Relaxed structures from a DFT study of Sn at the coincidence interface of Cu(111) with N-terminated WC-type TaN(0001)

They can include metastable forms and reference structures, such as a clean host or a free molecule. Learned potentials proposed many of the starting structures, and made any amorphous part.

A slab (Cu83N36SnTa27), relaxed in r2SCAN with the first 30 atoms held:
147
Lattice="7.5849 4.3791 0 -7.5849 4.3791 0 0 0 35.15" pbc="T T F"
Ta 0.838 1.462 13.418
Ta -1.683 2.925 13.418
Ta 3.374 2.925 13.418
Ta -4.218 4.389 13.418
Ta 0.839 4.39 13.418
Ta 5.895 4.39 13.418
Ta -1.69 5.841 13.418
Ta 3.366 5.841 13.418
Ta 0.846 7.304 13.418
N -3.373 2.926 14.565
N 1.684 2.925 14.565
N -0.845 7.305 14.565
N -0.845 1.466 14.683
N -5.901 4.385 14.675
N -0.845 4.385 14.675
N 4.212 4.385 14.675
N -3.373 5.845 14.683
N 1.684 5.845 14.683
Cu 0.448 0.782 16.236
Cu -0.899 2.927 16.236
Cu 4.157 2.927 16.236
Cu -4.612 5.067 16.236
Cu 0.445 5.067 16.236
Cu 5.502 5.067 16.236
Cu -2.08 5.161 16.236
Cu 2.977 5.161 16.236
Cu 1.629 7.306 16.236
Cu -3.373 2.926 16.441
Cu 1.684 2.925 16.441
Cu -0.845 7.305 16.441
N -0.844 1.464 6.496
N -3.372 2.924 6.496
N 1.685 2.924 6.496
N -5.9 4.383 6.496
N -0.844 4.383 6.496
N 4.213 4.383 6.496
N -3.372 5.843 6.496
N 1.685 5.843 6.496
N -0.844 7.303 6.496
Ta 0.84 1.467 7.539
Ta -1.688 2.926 7.539
Ta 3.369 2.926 7.539
Ta -4.216 4.386 7.539
Ta 0.84 4.386 7.539
Ta 5.897 4.386 7.539
Ta -1.688 5.846 7.539
Ta 3.368 5.846 7.539
Ta 0.84 7.306 7.539
N -0.845 1.466 9.103
N -3.373 2.926 9.104
N 1.683 2.926 9.104
N -5.902 4.386 9.103
N -0.845 4.386 9.103
N 4.212 4.386 9.103
N -3.373 5.845 9.103
N 1.683 5.845 9.103
N -0.845 7.305 9.104
Ta 0.841 1.466 10.509
Ta -1.688 2.925 10.509
Ta 3.369 2.925 10.509
Ta -4.216 4.385 10.509
Ta 0.841 4.385 10.509
Ta 5.897 4.385 10.509
Ta -1.687 5.845 10.509
Ta 3.369 5.845 10.509
Ta 0.841 7.305 10.509
N -0.845 1.466 11.931
N -3.373 2.925 11.925
N 1.684 2.925 11.925
N -5.901 4.385 11.93
N -0.845 4.385 11.93
N 4.212 4.385 11.93
N -3.373 5.845 11.931
N 1.684 5.845 11.931
N -0.845 7.305 11.925
Cu -5.9 4.387 18.298
Cu -0.843 4.386 18.298
Cu 4.214 4.386 18.298
Cu -2.102 2.177 18.364
Cu 0.401 2.202 18.364
Cu 2.957 2.178 18.367
Cu -3.358 4.404 18.367
Cu 1.702 4.404 18.366
Cu 6.757 4.402 18.364
Cu -2.127 6.579 18.368
Cu 0.427 6.555 18.368
Cu 2.927 6.583 18.368
Cu -0.84 1.471 20.427
Cu 1.686 1.465 20.41
Cu -4.642 3.667 20.413
Cu -2.099 3.661 20.408
Cu 0.423 3.665 20.409
Cu 2.964 3.664 20.413
Cu 5.477 3.663 20.409
Cu -0.843 5.836 20.413
Cu 1.688 5.849 20.44
Cu 4.213 5.843 20.409
Cu -3.369 5.85 20.441
Cu 0.43 8.038 20.408
Cu 0.432 0.743 22.476
Cu -3.376 2.942 22.467
Cu -0.834 2.938 22.476
Cu 1.708 2.941 22.469
Cu 4.23 2.937 22.495
Cu -4.633 5.128 22.495
Cu -2.101 5.115 22.494
Cu 0.431 5.116 22.495
Cu 2.963 5.129 22.495
Cu 5.484 5.122 22.476
Cu -0.834 7.297 22.467
Cu 1.687 7.316 22.494
Cu -2.139 2.224 24.506
Cu 0.464 2.225 24.506
Cu 6.747 4.349 24.507
Cu 2.967 2.212 24.563
Cu -5.895 4.392 24.564
Cu -3.38 4.4 24.564
Cu -0.838 4.392 24.564
Cu 1.705 4.398 24.563
Cu 4.218 4.392 24.564
Cu -2.101 6.567 24.564
Cu 0.426 6.566 24.563
Cu 2.942 6.591 24.564
Cu -4.625 3.664 26.649
Cu -2.133 3.725 26.648
Cu 2.954 3.663 26.648
Cu -3.363 5.854 26.647
Cu -0.835 5.857 26.648
Cu 1.693 5.855 26.647
Cu 0.465 7.984 26.648
Sn -0.836 1.474 26.693
Cu 1.762 1.473 26.651
Cu 5.449 3.604 26.651
Cu 0.461 3.726 26.651
Cu 4.151 5.853 26.651
Cu -3.356 2.932 28.72
Cu 1.686 2.931 28.722
Cu 4.205 2.93 28.714
Cu -4.614 5.115 28.713
Cu -2.097 5.143 28.711
Cu 0.427 5.142 28.713
Cu 2.944 5.114 28.714
Cu -0.834 7.323 28.72
Cu 1.71 7.308 28.712
Cu 0.474 0.72 28.845
Cu -0.835 2.988 28.845
Cu 5.441 5.099 28.847
